Relaxed structures: I41/amd Mg2NF(001) on Pm-3m BaSnO3(100)

1 cell of Mg2NF(001) on 1 of BaSnO3(100), with [010] along [010]; the film is strained by −0.8% and −0.8% in the plane and +0.8% along its normal. The learned potential PET-MAD placed the film on the substrate, for up to three pairs of terminations. DFT then relaxed up to 6 Å on each side of the interface, with the rest of the substrate held and the rest of the film rigid, and the same atoms of each slab alone.

The interface (5 Ba, 8 F, 16 Mg, 8 N, 15 O and 5 Sn atoms), relaxed in r2SCAN+rVV10:
57
Lattice="4.1233 0 0 0 4.1233 0 0 0 51.84" pbc="T T F"
O 2.059 2.06 6.696
Ba 0.001 4.122 6.82
Sn 2.061 2.059 8.735
O 0 2.06 8.756
O 2.062 4.122 8.757
O 2.061 2.062 10.806
Ba 4.121 4.12 10.835
O 2.062 0 12.869
O 0 2.062 12.869
Sn 2.062 2.062 12.869
Ba 0 0 14.931
O 2.062 2.062 14.931
O 2.062 0 16.992
O 0 2.062 16.992
Sn 2.062 2.062 16.992
Ba 0 0 19.054
O 2.062 2.062 19.054
O 2.063 0.001 21.117
O 0.001 2.062 21.115
Sn 2.062 2.062 21.108
Ba 0 0 23.204
O 2.063 2.063 23.162
O 0.001 2.063 25.215
Sn 2.063 2.063 25.196
O 2.063 0.003 25.282
Mg 0.001 2.064 27.226
N 2.063 2.063 27.335
Mg 2.063 0.002 27.489
F 0.001 0.002 27.593
Mg 2.063 2.063 29.435
F 0.002 2.064 29.545
N 2.063 0.002 29.789
Mg 0.002 0.002 30.086
Mg 2.064 0.002 31.894
N 0.002 0.002 32.274
F 2.063 2.065 32.271
Mg 0.002 2.064 32.653
Mg 0.001 0.002 34.41
F 2.063 0.001 34.791
N 0.002 2.064 34.79
Mg 2.063 2.063 35.169
Mg 0.002 2.064 36.925
F 0.002 0.003 37.302
N 2.063 2.064 37.305
Mg 2.063 0.002 37.684
Mg 2.063 2.064 39.441
N 2.063 0.002 39.821
F 0.002 2.063 39.822
Mg 0.002 0.002 40.2
Mg 2.064 0.002 41.937
N 0.001 0 42.341
F 2.062 2.064 42.27
Mg 0.001 2.063 42.727
Mg 4.123 0 44.567
N 4.122 2.062 44.826
F 2.06 0 45.163
Mg 2.061 2.063 45.195

The strained slab of I41/amd Mg2NF(001) alone (8 F, 16 Mg and 8 N atoms), relaxed in r2SCAN+rVV10:
32
Lattice="4.1233 0 0 0 4.1233 0 0 0 32" pbc="T T F"
F 0.003 0.004 6.906
Mg 0.003 2.066 6.857
N 2.065 2.066 7.206
Mg 2.065 0.005 7.484
Mg 2.066 2.066 9.318
N 2.066 0.005 9.691
F 0.004 2.067 9.737
Mg 0.004 0.005 10.1
Mg 2.066 0.005 11.847
N 0.005 0.005 12.226
F 2.066 2.068 12.224
Mg 0.005 2.067 12.605
Mg 0.004 0.005 14.362
F 2.066 0.004 14.744
N 0.004 2.067 14.742
Mg 2.066 2.067 15.121
Mg 0.005 2.067 16.878
F 0.005 0.006 17.255
N 2.066 2.067 17.257
Mg 2.066 0.005 17.636
Mg 2.066 2.067 19.393
N 2.066 0.005 19.773
F 0.004 2.066 19.775
Mg 0.004 0.005 20.152
Mg 2.067 0.005 21.89
F 2.065 2.067 22.223
N 0.004 0.004 22.293
Mg 0.004 2.066 22.679
Mg 0.002 0.003 24.519
N 0.002 2.065 24.778
F 2.063 0.004 25.115
Mg 2.064 2.066 25.147
